Relaxed surfaces of Bi4Ti3O12 (I4/mmm)

Miller indices refer to the conventional cell with roughly a = 3.8 Å, c = 33.2 Å. A slab's termination, or an adsorbate's site, needn't be the most stable one. Unless it was free, the lattice is the bulk crystal's, which may come from another functional.

A (101) slab (24 Bi, 72 O and 18 Ti atoms), relaxed in r2SCAN with the first 59 atoms held:
114
Lattice="7.6217 0 0 -1.9054 16.4925 0 0 0 26.056" pbc="T T F"
O 7.515 0.777 6.151
Bi 5.771 2.332 6.422
Bi 1.625 2.044 6.51
O -0.093 3.635 6.476
O 4.149 4.144 6.494
O 0.063 8.248 6.943
Bi 1.812 7.063 7.004
O 3.666 8.198 6.978
Bi 5.552 6.831 7.149
O 5.923 10.65 7.541
O 3.813 12.489 7.468
O 1.721 10.641 7.577
Ti 1.903 12.368 7.622
Ti 5.712 12.385 7.612
O 0.004 12.899 7.551
O 0.04 16.357 7.585
O 2.193 14.642 7.817
O 5.431 14.613 7.768
O 5.647 0.535 7.916
Ti 5.688 16.36 7.872
O 3.381 1.982 8.092
Ti 1.887 16.387 8.092
Ti 3.804 4.101 8.23
O 1.899 4.353 8.294
O 0.548 1.985 8.352
O 5.758 3.328 8.382
Ti 0.054 4.106 8.397
O -0.441 5.825 8.434
O 4.279 5.852 8.622
Bi -0.078 9.501 8.714
O 5.668 8.137 8.842
O 1.917 7.959 8.902
Bi 3.753 9.33 8.912
O 5.728 12.619 9.447
O 1.9 12.612 9.456
Bi 0 14.099 9.633
Bi 3.811 14.099 9.633
O 1.905 16.272 9.885
O 5.716 16.272 9.885
Bi 1.905 1.953 10.138
Bi 5.716 1.953 10.138
O 0 3.542 10.323
O 3.811 3.542 10.323
Bi 1.905 6.659 10.685
Bi 5.716 6.659 10.685
O 0 7.916 10.832
O 3.811 7.916 10.832
O 1.905 10.122 11.088
O 5.716 10.122 11.088
Ti 1.905 11.886 11.293
Ti 5.716 11.886 11.293
O 0 12.29 11.34
O 3.811 12.29 11.34
O 1.905 14.107 11.552
O 5.716 14.107 11.552
O 0 16.052 11.778
Ti 1.905 16.052 11.778
O 3.811 16.052 11.778
Ti 5.716 16.052 11.778
O 0.2 1.441 12.076
O 3.663 1.424 12.099
O 5.726 3.258 12.158
O 1.913 3.387 12.205
Ti 3.878 3.803 12.224
Ti -0.05 3.782 12.284
O 3.94 5.52 12.319
O -0.109 5.491 12.413
O 1.912 7.699 12.65
O 5.742 7.747 12.743
Bi 0.066 8.973 12.676
Bi 3.85 8.948 12.848
O 1.895 12.099 13.266
O 5.616 12.109 13.287
Bi 3.98 13.573 13.343
Bi 0.275 13.861 13.322
Bi 1.951 1.59 13.589
O -1.717 15.624 13.768
O 1.674 15.635 13.78
O 0.124 3.136 14.149
O 3.667 3.177 14.139
Bi 5.723 1.509 14.519
O 0.063 7.753 14.625
Bi 5.829 6.398 14.733
O 3.843 7.551 14.688
O 5.2 9.802 14.832
Bi 2.009 6.256 14.897
O 2.285 9.81 15.127
Ti 1.821 11.539 15.215
O 3.723 12.311 15.174
Ti 5.708 11.502 15.323
O 1.242 13.593 15.318
O -0.05 11.224 15.354
O 3.824 15.165 15.64
Ti 5.777 15.618 15.554
O 7.341 0.93 15.829
O 4.045 0.963 15.836
O 5.956 13.588 15.832
Ti 1.924 15.647 15.801
O 5.708 3.095 16.026
Ti 0.103 3.404 15.965
Ti 3.706 3.403 15.959
O 0.08 5.129 16.019
O 3.713 5.135 16.062
O 1.904 3.009 16.344
O -0.097 15.632 16.254
Bi 4.006 8.923 16.42
Bi 0.178 8.722 16.497
O 5.89 7.596 16.553
O 1.866 7.444 16.653
O 5.189 11.246 17.045
O 2.024 11.905 17.106
Bi 3.832 13.186 17.154
Bi 0.257 13.547 17.196
O 2.043 14.772 17.482

A (101) slab (24 Bi, 72 O and 18 Ti atoms), relaxed in HSE06+D4 with the first 59 atoms held:
114
Lattice="7.6217 0 0 -1.9054 16.4925 0 0 0 26.056" pbc="T T F"
O 7.515 0.777 6.151
Bi 5.771 2.332 6.422
Bi 1.625 2.044 6.51
O -0.093 3.635 6.476
O 4.149 4.144 6.494
O 0.063 8.248 6.943
Bi 1.812 7.063 7.004
O 3.666 8.198 6.978
Bi 5.552 6.831 7.149
O 5.923 10.65 7.541
O 3.813 12.489 7.468
O 1.721 10.641 7.577
Ti 1.903 12.368 7.622
Ti 5.712 12.385 7.612
O 0.004 12.899 7.551
O 0.04 16.357 7.585
O 2.193 14.642 7.817
O 5.431 14.613 7.768
O 5.647 0.535 7.916
Ti 5.688 16.36 7.872
O 3.381 1.982 8.092
Ti 1.887 16.387 8.092
Ti 3.804 4.101 8.23
O 1.899 4.353 8.294
O 0.548 1.985 8.352
O 5.758 3.328 8.382
Ti 0.054 4.106 8.397
O -0.441 5.825 8.434
O 4.279 5.852 8.622
Bi -0.078 9.501 8.714
O 5.668 8.137 8.842
O 1.917 7.959 8.902
Bi 3.753 9.33 8.912
O 5.728 12.619 9.447
O 1.9 12.612 9.456
Bi 0 14.099 9.633
Bi 3.811 14.099 9.633
O 1.905 16.272 9.885
O 5.716 16.272 9.885
Bi 1.905 1.953 10.138
Bi 5.716 1.953 10.138
O 0 3.542 10.323
O 3.811 3.542 10.323
Bi 1.905 6.659 10.685
Bi 5.716 6.659 10.685
O 0 7.916 10.832
O 3.811 7.916 10.832
O 1.905 10.122 11.088
O 5.716 10.122 11.088
Ti 1.905 11.886 11.293
Ti 5.716 11.886 11.293
O 0 12.29 11.34
O 3.811 12.29 11.34
O 1.905 14.107 11.552
O 5.716 14.107 11.552
O 0 16.052 11.778
Ti 1.905 16.052 11.778
O 3.811 16.052 11.778
Ti 5.716 16.052 11.778
O 0.209 1.43 12.034
O 3.657 1.412 12.06
O 5.728 3.247 12.124
O 1.914 3.371 12.188
Ti 3.886 3.791 12.201
Ti -0.053 3.767 12.258
O 3.949 5.491 12.314
O -0.114 5.46 12.4
O 1.916 7.708 12.613
Bi 0.088 8.985 12.639
O 5.745 7.758 12.709
Bi 3.864 8.963 12.805
O 1.868 12.087 13.222
O 5.624 12.122 13.242
Bi 4.01 13.588 13.303
Bi 0.291 13.848 13.271
Bi 1.954 1.595 13.547
O -1.761 15.631 13.725
O 1.695 15.635 13.736
O 0.114 3.099 14.101
O 3.679 3.143 14.089
Bi 5.734 1.492 14.481
Bi 5.847 6.438 14.647
O 3.853 7.564 14.626
O 0.077 7.755 14.553
O 5.19 9.831 14.737
Bi 2.039 6.275 14.821
O 2.252 9.815 15.066
Ti 1.823 11.536 15.14
O 3.717 12.292 15.103
O 1.264 13.59 15.24
O -0.048 11.257 15.277
Ti 5.719 11.519 15.264
Ti 5.771 15.595 15.496
O 3.821 15.123 15.597
O 5.951 13.579 15.733
Ti 1.915 15.637 15.728
O 4.062 0.926 15.778
O 7.319 0.88 15.787
Ti 0.106 3.416 15.898
Ti 3.708 3.403 15.89
O 0.085 5.114 15.929
O 5.712 3.076 15.962
O 3.713 5.113 15.97
O -0.09 15.605 16.142
O 1.908 3.01 16.252
Bi 4.065 8.957 16.33
Bi 0.232 8.736 16.403
O 5.91 7.656 16.451
O 1.865 7.435 16.571
O 5.222 11.23 16.954
O 2.009 11.914 17.021
Bi 3.796 13.209 17.053
Bi 0.263 13.52 17.092
O 2.028 14.747 17.402

A (101) slab with CO added as an adsorbate (24 Bi, 1 C, 73 O and 18 Ti atoms), relaxed in HSE06+D4 with the first 59 atoms held:
116
Lattice="7.6217 0 0 -1.9054 16.4925 0 0 0 26.056" pbc="T T F"
O 7.515 0.777 6.151
Bi 5.771 2.332 6.422
Bi 1.625 2.044 6.51
O -0.093 3.635 6.476
O 4.149 4.144 6.494
O 0.063 8.248 6.943
Bi 1.812 7.063 7.004
O 3.666 8.198 6.978
Bi 5.552 6.831 7.149
O 5.923 10.65 7.541
O 3.813 12.489 7.468
O 1.721 10.641 7.577
Ti 1.903 12.368 7.622
Ti 5.712 12.385 7.612
O 0.004 12.899 7.551
O 0.04 16.357 7.585
O 2.193 14.642 7.817
O 5.431 14.613 7.768
O 5.647 0.535 7.916
Ti 5.688 16.36 7.872
O 3.381 1.982 8.092
Ti 1.887 16.387 8.092
Ti 3.804 4.101 8.23
O 1.899 4.353 8.294
O 0.548 1.985 8.352
O 5.758 3.328 8.382
Ti 0.054 4.106 8.397
O -0.441 5.825 8.434
O 4.279 5.852 8.622
Bi -0.078 9.501 8.714
O 5.668 8.137 8.842
O 1.917 7.959 8.902
Bi 3.753 9.33 8.912
O 5.728 12.619 9.447
O 1.9 12.612 9.456
Bi 0 14.099 9.633
Bi 3.811 14.099 9.633
O 1.905 16.272 9.885
O 5.716 16.272 9.885
Bi 1.905 1.953 10.138
Bi 5.716 1.953 10.138
O 0 3.542 10.323
O 3.811 3.542 10.323
Bi 1.905 6.659 10.685
Bi 5.716 6.659 10.685
O 0 7.916 10.832
O 3.811 7.916 10.832
O 1.905 10.122 11.088
O 5.716 10.122 11.088
Ti 1.905 11.886 11.293
Ti 5.716 11.886 11.293
O 0 12.29 11.34
O 3.811 12.29 11.34
O 1.905 14.107 11.552
O 5.716 14.107 11.552
O 0 16.052 11.778
Ti 1.905 16.052 11.778
O 3.811 16.052 11.778
Ti 5.716 16.052 11.778
O 0.209 1.431 12.032
O 3.659 1.41 12.055
O 5.728 3.246 12.12
O 1.914 3.375 12.191
Ti 3.888 3.796 12.194
Ti -0.053 3.763 12.27
O 3.954 5.498 12.312
O -0.117 5.456 12.41
O 1.916 7.713 12.614
Bi 0.082 8.989 12.637
O 5.742 7.759 12.71
Bi 3.854 8.967 12.796
O 1.87 12.095 13.222
O 5.622 12.118 13.247
Bi 3.997 13.59 13.298
Bi 0.293 13.861 13.274
Bi 1.95 1.609 13.556
O -1.745 15.644 13.726
O 1.692 15.623 13.733
O 0.102 3.082 14.111
O 3.693 3.15 14.066
Bi 5.754 1.506 14.458
Bi 5.826 6.439 14.635
O 3.85 7.566 14.617
O 0.067 7.759 14.551
O 5.204 9.826 14.743
Bi 2.025 6.283 14.82
O 2.285 9.825 15.038
Ti 1.821 11.538 15.145
O 3.72 12.296 15.089
Ti 5.726 11.514 15.236
O 1.263 13.583 15.249
O -0.049 11.234 15.272
Ti 5.77 15.592 15.493
O 3.824 15.128 15.57
O 5.949 13.578 15.736
Ti 1.957 15.637 15.728
O 4.077 0.926 15.769
O 7.306 0.874 15.805
O 5.695 3.099 15.926
Ti 0.133 3.419 15.943
Ti 3.739 3.429 15.859
O 0.116 5.114 15.981
O 3.717 5.144 15.951
O 1.946 3.005 16.209
O -0.104 15.604 16.161
Bi 4.025 8.961 16.316
Bi 0.188 8.73 16.406
O 5.895 7.643 16.45
O 1.863 7.463 16.56
O 5.193 11.252 16.945
O 2.032 11.895 17.016
Bi 3.83 13.154 17.054
Bi 0.266 13.566 17.097
O 2.035 14.772 17.403
C -0.129 2.475 18.099
O 7.387 1.881 19.041

A (107) slab (24 Bi, 72 O and 18 Ti atoms), relaxed in RPBE with the first 44 atoms held:
114
Lattice="7.7297 0 0 -1.9324 21.6444 0 0 0 23.7513" pbc="T T F"
O 0 1.556 10.104
O 3.865 1.556 10.104
O 1.932 20.437 10.367
O 5.797 20.437 10.367
O 1.932 17.673 10.63
O 5.797 17.673 10.63
O 1.932 14.991 10.958
O 5.797 14.991 10.958
O 1.932 9.011 11.121
O 5.797 9.011 11.121
O 1.932 12.059 11.086
O 5.797 12.059 11.086
O 1.932 3.031 11.285
O 5.797 3.031 11.285
Ti 0 3.35 11.541
Ti 3.865 3.35 11.541
Bi 1.932 0.542 11.768
Bi 5.797 0.542 11.768
Bi 1.932 6.791 11.82
Bi 5.797 6.791 11.82
Bi 0 10.022 11.931
Bi 3.865 10.022 11.931
O 0 19.229 11.876
Ti 1.932 19.229 11.876
O 3.865 19.229 11.876
Ti 5.797 19.229 11.876
Bi 0 16.272 11.984
Bi 3.865 16.272 11.984
Ti 1.932 13.463 12.211
Ti 5.797 13.463 12.211
O 0 13.783 12.467
O 3.865 13.783 12.467
O 0 7.803 12.63
O 3.865 7.803 12.63
O 0 4.755 12.665
O 3.865 4.755 12.665
O 0 1.823 12.793
O 3.865 1.823 12.793
O 1.932 20.785 13.121
O 5.797 20.785 13.121
O 1.932 18.021 13.384
O 5.797 18.021 13.384
O 1.932 15.258 13.647
O 5.797 15.258 13.647
O -0.013 1.746 7.532
O 5.859 19.922 7.718
O 1.919 17 7.814
O 5.794 17.009 7.834
O 2.019 19.929 7.779
O 1.902 5.722 8.024
O 5.84 5.717 8.019
O 1.972 11.177 7.982
O 5.852 11.179 7.999
O 1.821 14.044 8.224
O 5.748 14.035 8.235
O 1.97 0.238 8.594
O 5.749 0.243 8.609
Ti 0.002 5.723 8.623
Ti 3.868 5.735 8.639
Ti 5.764 21.369 8.676
Bi 1.68 2.434 8.765
Bi 6.024 2.44 8.777
Bi -0.601 18.313 8.824
Bi 3.251 18.336 8.759
Bi 2 9.193 8.855
Bi 5.841 9.188 8.861
Bi 0.568 12.422 8.924
Ti 1.904 21.357 8.853
Bi 4.467 12.438 8.956
Ti 1.816 15.636 9.072
Ti 5.671 15.633 9.078
O 3.811 15.944 9.515
O -0.05 15.999 9.537
O -0.001 4.172 9.63
O 0.045 10.022 9.647
O 3.909 10.067 9.643
O 3.877 7.168 9.669
O 3.866 4.396 9.799
O -0.001 6.998 9.836
O 1.933 9.816 13.915
O 5.796 12.418 13.952
O 5.754 6.747 14.108
O 1.887 6.791 14.105
O 5.785 9.646 14.082
O 1.933 12.642 14.122
O 1.982 0.815 14.214
O 5.852 0.87 14.237
Ti 0.117 1.177 14.68
Ti 3.992 1.181 14.673
Bi 1.365 4.392 14.827
Bi 5.195 4.376 14.795
Bi -0.067 7.62 14.896
Bi 3.821 7.626 14.89
Ti 5.826 17.101 14.898
Bi 0.601 20.145 14.927
Bi 0.252 14.38 14.986
Bi 3.638 14.373 14.974
Bi 4.478 20.122 14.992
Ti 1.93 11.091 15.129
Ti 5.794 11.078 15.112
O 3.913 16.571 15.142
Ti 1.966 17.089 15.075
O -0.038 16.576 15.158
O 0.111 2.77 15.527
O 3.914 2.779 15.516
O 0.031 11.092 15.727
O 3.822 11.096 15.732
O -0.04 5.636 15.77
O 3.81 5.634 15.752
O 1.936 21.449 15.917
O 5.811 21.458 15.937
O 1.87 18.536 16.033
O 5.711 18.529 15.972
O 1.945 15.068 16.22

A (107) slab with H added as an adsorbate (24 Bi, 1 H, 72 O and 18 Ti atoms, net moment 0.3 μB), relaxed in RPBE with the first 73 atoms held:
115
Lattice="7.7297 0 0 -1.9324 21.6444 0 0 0 23.7513" pbc="T T F"
O -0.013 1.746 6.282
O 2.019 19.929 6.529
O 5.859 19.922 6.468
O 1.919 17 6.564
O 5.794 17.009 6.584
O 1.972 11.177 6.732
O 5.852 11.179 6.749
O 1.902 5.722 6.774
O 5.84 5.717 6.769
O 1.821 14.044 6.974
O 5.748 14.035 6.985
O 1.97 0.238 7.344
O 5.749 0.243 7.359
Ti 0.002 5.723 7.373
Ti 3.868 5.735 7.389
Ti 5.764 21.369 7.426
Bi 1.68 2.434 7.515
Bi 6.024 2.44 7.527
Bi 3.251 18.336 7.509
Bi 2 9.193 7.605
Bi 5.841 9.188 7.611
Bi -0.601 18.313 7.574
Ti 1.904 21.357 7.603
Bi 0.568 12.422 7.674
Bi 4.467 12.438 7.706
Ti 1.816 15.636 7.822
Ti 5.671 15.633 7.828
O 3.811 15.944 8.265
O -0.05 15.999 8.287
O -0.001 4.172 8.38
O 3.877 7.168 8.419
O 0.045 10.022 8.397
O 3.909 10.067 8.393
O 3.866 4.396 8.549
O -0.001 6.998 8.586
O 0 1.556 8.854
O 3.865 1.556 8.854
O 1.932 20.437 9.117
O 5.797 20.437 9.117
O 1.932 17.673 9.38
O 5.797 17.673 9.38
O 1.932 14.991 9.708
O 5.797 14.991 9.708
O 1.932 12.059 9.836
O 5.797 12.059 9.836
O 1.932 9.011 9.871
O 5.797 9.011 9.871
O 1.932 3.031 10.035
O 5.797 3.031 10.035
Ti 0 3.35 10.291
Ti 3.865 3.35 10.291
Bi 1.932 0.542 10.518
Bi 5.797 0.542 10.518
Bi 1.932 6.791 10.57
Bi 5.797 6.791 10.57
O 0 19.229 10.626
Ti 1.932 19.229 10.626
O 3.865 19.229 10.626
Ti 5.797 19.229 10.626
Bi 0 10.022 10.681
Bi 3.865 10.022 10.681
Bi 0 16.272 10.734
Bi 3.865 16.272 10.734
Ti 1.932 13.463 10.961
Ti 5.797 13.463 10.961
O 0 13.783 11.217
O 3.865 13.783 11.217
O 0 4.755 11.415
O 3.865 4.755 11.415
O 0 7.803 11.38
O 3.865 7.803 11.38
O 0 1.823 11.543
O 3.865 1.823 11.543
O 5.781 17.571 11.925
O 1.913 17.587 12.033
O 5.697 20.489 12.107
O 1.827 20.553 12.051
O 1.923 14.939 12.616
O 5.792 12.289 12.673
O 1.924 9.585 12.845
O 1.923 12.37 12.758
O 1.879 6.71 12.861
O 5.747 6.698 12.866
O 5.771 9.527 12.906
O 5.785 14.91 12.861
O 1.947 0.762 12.952
O 5.826 0.783 12.977
Ti 0.08 1.172 13.467
Ti 3.951 1.164 13.453
Bi 1.437 4.408 13.623
Bi 5.27 4.395 13.569
Bi -0.065 7.602 13.643
Bi 3.806 7.607 13.636
Ti 5.801 16.948 13.614
Bi 0.087 14.138 13.657
Bi 3.753 14.142 13.662
O 3.892 16.395 13.845
Ti 1.931 16.924 13.778
Bi 0.488 20.151 13.823
Ti 1.919 10.979 13.917
Ti 5.782 10.985 13.896
O -0.054 16.388 13.85
Bi 4.384 20.134 13.876
O 0.115 2.738 14.295
O 3.952 2.742 14.27
O -0.051 5.594 14.522
O 3.797 5.582 14.497
O -0.007 11.057 14.522
O 3.845 11.063 14.526
O 5.726 18.448 14.569
O 1.834 18.429 14.657
O 1.866 21.48 14.748
O 5.775 21.477 14.763
O 1.923 15.046 15.178
H 1.925 15.171 16.14

A (107) slab with H added as an adsorbate (24 Bi, 1 H, 72 O and 18 Ti atoms), relaxed in RPBE with the first 73 atoms held:
115
Lattice="7.7297 0 0 -1.9324 21.6444 0 0 0 23.7513" pbc="T T F"
O -0.013 1.746 6.282
O 2.019 19.929 6.529
O 5.859 19.922 6.468
O 1.919 17 6.564
O 5.794 17.009 6.584
O 1.972 11.177 6.732
O 5.852 11.179 6.749
O 1.902 5.722 6.774
O 5.84 5.717 6.769
O 1.821 14.044 6.974
O 5.748 14.035 6.985
O 1.97 0.238 7.344
O 5.749 0.243 7.359
Ti 0.002 5.723 7.373
Ti 3.868 5.735 7.389
Ti 5.764 21.369 7.426
Bi 1.68 2.434 7.515
Bi 6.024 2.44 7.527
Bi 3.251 18.336 7.509
Bi 2 9.193 7.605
Bi 5.841 9.188 7.611
Bi -0.601 18.313 7.574
Ti 1.904 21.357 7.603
Bi 0.568 12.422 7.674
Bi 4.467 12.438 7.706
Ti 1.816 15.636 7.822
Ti 5.671 15.633 7.828
O 3.811 15.944 8.265
O -0.05 15.999 8.287
O -0.001 4.172 8.38
O 3.877 7.168 8.419
O 0.045 10.022 8.397
O 3.909 10.067 8.393
O 3.866 4.396 8.549
O -0.001 6.998 8.586
O 0 1.556 8.854
O 3.865 1.556 8.854
O 1.932 20.437 9.117
O 5.797 20.437 9.117
O 1.932 17.673 9.38
O 5.797 17.673 9.38
O 1.932 14.991 9.708
O 5.797 14.991 9.708
O 1.932 12.059 9.836
O 5.797 12.059 9.836
O 1.932 9.011 9.871
O 5.797 9.011 9.871
O 1.932 3.031 10.035
O 5.797 3.031 10.035
Ti 0 3.35 10.291
Ti 3.865 3.35 10.291
Bi 1.932 0.542 10.518
Bi 5.797 0.542 10.518
Bi 1.932 6.791 10.57
Bi 5.797 6.791 10.57
O 0 19.229 10.626
Ti 1.932 19.229 10.626
O 3.865 19.229 10.626
Ti 5.797 19.229 10.626
Bi 0 10.022 10.681
Bi 3.865 10.022 10.681
Bi 0 16.272 10.734
Bi 3.865 16.272 10.734
Ti 1.932 13.463 10.961
Ti 5.797 13.463 10.961
O 0 13.783 11.217
O 3.865 13.783 11.217
O 0 4.755 11.415
O 3.865 4.755 11.415
O 0 7.803 11.38
O 3.865 7.803 11.38
O 0 1.823 11.543
O 3.865 1.823 11.543
O 5.804 17.594 11.908
O 1.884 17.624 12.044
O 5.695 20.509 12.148
O 1.868 20.556 12.078
O 1.904 14.988 12.49
O 5.788 12.234 12.609
O 1.947 9.605 12.805
O 1.933 12.412 12.785
O 1.877 6.709 12.87
O 5.742 6.692 12.881
O 1.928 0.753 12.987
O 5.835 0.786 13.003
O 5.756 9.477 12.967
O 5.827 14.957 12.965
Ti 0.079 1.209 13.378
Ti 3.946 1.163 13.455
Bi 5.3 4.414 13.577
Bi -0.082 7.626 13.645
Bi 3.815 7.647 13.627
Ti 5.814 16.948 13.587
Bi 1.532 4.493 13.66
Bi 0.206 14.276 13.804
Bi 3.631 14.255 13.788
O 3.896 16.468 13.753
Ti 1.948 16.917 13.835
Bi 4.277 20.016 13.767
Bi 0.582 20.056 13.828
Ti 1.934 10.992 13.903
Ti 5.792 11 13.88
O -0.043 16.515 13.896
O 0.116 2.691 14.272
O 3.972 2.732 14.279
O -0.043 5.604 14.531
O 3.768 5.579 14.477
O -0.015 11.035 14.501
O 3.819 11.052 14.523
O 5.641 18.476 14.554
O 1.966 18.498 14.673
O 1.878 21.471 14.755
O 5.708 21.431 14.882
O 1.957 15.194 15.021
H 7.341 0.104 15.75

A (107) slab with H added as an adsorbate (24 Bi, 1 H, 72 O and 18 Ti atoms), relaxed in RPBE with the first 73 atoms held:
115
Lattice="7.7297 0 0 -1.9324 21.6444 0 0 0 23.7513" pbc="T T F"
O -0.013 1.746 6.282
O 2.019 19.929 6.529
O 5.859 19.922 6.468
O 1.919 17 6.564
O 5.794 17.009 6.584
O 1.972 11.177 6.732
O 5.852 11.179 6.749
O 1.902 5.722 6.774
O 5.84 5.717 6.769
O 1.821 14.044 6.974
O 5.748 14.035 6.985
O 1.97 0.238 7.344
O 5.749 0.243 7.359
Ti 0.002 5.723 7.373
Ti 3.868 5.735 7.389
Ti 5.764 21.369 7.426
Bi 1.68 2.434 7.515
Bi 6.024 2.44 7.527
Bi 3.251 18.336 7.509
Bi 2 9.193 7.605
Bi 5.841 9.188 7.611
Bi -0.601 18.313 7.574
Ti 1.904 21.357 7.603
Bi 0.568 12.422 7.674
Bi 4.467 12.438 7.706
Ti 1.816 15.636 7.822
Ti 5.671 15.633 7.828
O 3.811 15.944 8.265
O -0.05 15.999 8.287
O -0.001 4.172 8.38
O 3.877 7.168 8.419
O 0.045 10.022 8.397
O 3.909 10.067 8.393
O 3.866 4.396 8.549
O -0.001 6.998 8.586
O 0 1.556 8.854
O 3.865 1.556 8.854
O 1.932 20.437 9.117
O 5.797 20.437 9.117
O 1.932 17.673 9.38
O 5.797 17.673 9.38
O 1.932 14.991 9.708
O 5.797 14.991 9.708
O 1.932 12.059 9.836
O 5.797 12.059 9.836
O 1.932 9.011 9.871
O 5.797 9.011 9.871
O 1.932 3.031 10.035
O 5.797 3.031 10.035
Ti 0 3.35 10.291
Ti 3.865 3.35 10.291
Bi 1.932 0.542 10.518
Bi 5.797 0.542 10.518
Bi 1.932 6.791 10.57
Bi 5.797 6.791 10.57
O 0 19.229 10.626
Ti 1.932 19.229 10.626
O 3.865 19.229 10.626
Ti 5.797 19.229 10.626
Bi 0 10.022 10.681
Bi 3.865 10.022 10.681
Bi 0 16.272 10.734
Bi 3.865 16.272 10.734
Ti 1.932 13.463 10.961
Ti 5.797 13.463 10.961
O 0 13.783 11.217
O 3.865 13.783 11.217
O 0 4.755 11.415
O 3.865 4.755 11.415
O 0 7.803 11.38
O 3.865 7.803 11.38
O 0 1.823 11.543
O 3.865 1.823 11.543
O 5.615 20.69 11.944
O 1.934 16.83 12.209
O 5.74 17.755 12.182
O 1.927 20.157 12.299
O 5.625 9.671 12.485
O 5.773 12.616 12.749
O 5.777 6.598 12.834
O 5.758 0.744 12.949
O 1.876 6.785 12.866
O 2.01 0.651 12.989
O 1.897 13.561 12.961
O 3.044 10.982 13.208
O -0.939 15.41 13.258
Ti 0.145 1.098 13.435
Ti 3.853 1.213 13.455
Bi 5.262 4.504 13.532
Bi 1.457 4.361 13.586
Ti 6.066 10.993 13.6
Bi -0.039 7.523 13.75
Ti 5.801 16.825 13.728
Bi 4.124 20.314 13.684
Bi 3.741 7.65 13.77
O 0.179 10.747 13.755
Ti 2.287 16.751 14.04
O 4.092 16.28 14.135
Bi 0.613 20.006 14.052
O 3.797 2.756 14.248
O 0.245 2.654 14.279
Bi 3.729 12.846 14.334
Bi 0.296 13.857 14.313
O -0.032 5.508 14.548
O 3.76 5.588 14.53
Ti 1.838 10.56 14.518
O 1.999 18.402 14.687
O 2.079 21.405 14.743
O 5.673 21.437 14.703
O 1.982 8.788 14.926
O 5.129 11.262 15.116
O 1.348 15.537 15.05
O -1.132 17.847 15.093
O 2.063 12.074 15.579
H -0.514 17.449 15.728

A (107) slab (24 Bi, 72 O and 18 Ti atoms), relaxed in RPBE with the first 73 atoms held:
114
Lattice="7.7297 0 0 -1.9324 21.6444 0 0 0 23.7513" pbc="T T F"
O -0.013 1.746 6.282
O 2.019 19.929 6.529
O 5.859 19.922 6.468
O 1.919 17 6.564
O 5.794 17.009 6.584
O 1.972 11.177 6.732
O 5.852 11.179 6.749
O 1.902 5.722 6.774
O 5.84 5.717 6.769
O 1.821 14.044 6.974
O 5.748 14.035 6.985
O 1.97 0.238 7.344
O 5.749 0.243 7.359
Ti 0.002 5.723 7.373
Ti 3.868 5.735 7.389
Ti 5.764 21.369 7.426
Bi 1.68 2.434 7.515
Bi 6.024 2.44 7.527
Bi 3.251 18.336 7.509
Bi 2 9.193 7.605
Bi 5.841 9.188 7.611
Bi -0.601 18.313 7.574
Ti 1.904 21.357 7.603
Bi 0.568 12.422 7.674
Bi 4.467 12.438 7.706
Ti 1.816 15.636 7.822
Ti 5.671 15.633 7.828
O 3.811 15.944 8.265
O -0.05 15.999 8.287
O -0.001 4.172 8.38
O 3.877 7.168 8.419
O 0.045 10.022 8.397
O 3.909 10.067 8.393
O 3.866 4.396 8.549
O -0.001 6.998 8.586
O 0 1.556 8.854
O 3.865 1.556 8.854
O 1.932 20.437 9.117
O 5.797 20.437 9.117
O 1.932 17.673 9.38
O 5.797 17.673 9.38
O 1.932 14.991 9.708
O 5.797 14.991 9.708
O 1.932 12.059 9.836
O 5.797 12.059 9.836
O 1.932 9.011 9.871
O 5.797 9.011 9.871
O 1.932 3.031 10.035
O 5.797 3.031 10.035
Ti 0 3.35 10.291
Ti 3.865 3.35 10.291
Bi 1.932 0.542 10.518
Bi 5.797 0.542 10.518
Bi 1.932 6.791 10.57
Bi 5.797 6.791 10.57
O 0 19.229 10.626
Ti 1.932 19.229 10.626
O 3.865 19.229 10.626
Ti 5.797 19.229 10.626
Bi 0 10.022 10.681
Bi 3.865 10.022 10.681
Bi 0 16.272 10.734
Bi 3.865 16.272 10.734
Ti 1.932 13.463 10.961
Ti 5.797 13.463 10.961
O 0 13.783 11.217
O 3.865 13.783 11.217
O 0 4.755 11.415
O 3.865 4.755 11.415
O 0 7.803 11.38
O 3.865 7.803 11.38
O 0 1.823 11.543
O 3.865 1.823 11.543
O 5.767 17.591 11.897
O 1.906 17.65 12.041
O 1.812 20.636 11.988
O 5.681 20.523 12.083
O 1.94 14.996 12.485
O 5.792 12.249 12.603
O 1.929 9.634 12.737
O 1.88 6.734 12.847
O 1.924 12.422 12.778
O 1.929 0.798 12.934
O 5.747 6.7 12.853
O 5.779 9.5 12.891
O 5.815 0.815 12.968
O 5.767 14.969 12.953
Ti 3.935 1.161 13.445
Ti 0.067 1.172 13.465
Bi 1.374 4.413 13.616
Bi 5.206 4.388 13.579
Bi -0.076 7.632 13.638
Bi 3.813 7.633 13.632
Ti 5.804 16.962 13.583
Bi 0.236 14.293 13.811
Bi 3.648 14.298 13.806
O -0.048 16.496 13.809
Ti 1.938 16.965 13.841
Bi 0.506 20.118 13.803
Ti 1.927 10.99 13.874
Ti 5.79 10.993 13.851
O 3.893 16.514 13.853
Bi 4.408 20.108 13.891
O 0.072 2.765 14.275
O 3.898 2.76 14.259
O -0.055 5.629 14.539
O 3.795 5.619 14.518
O -0.002 11.01 14.479
O 3.834 11.014 14.482
O 5.765 18.496 14.545
O 1.843 18.512 14.684
O 1.838 21.493 14.733
O 5.77 21.494 14.762
O 1.915 15.206 15.026
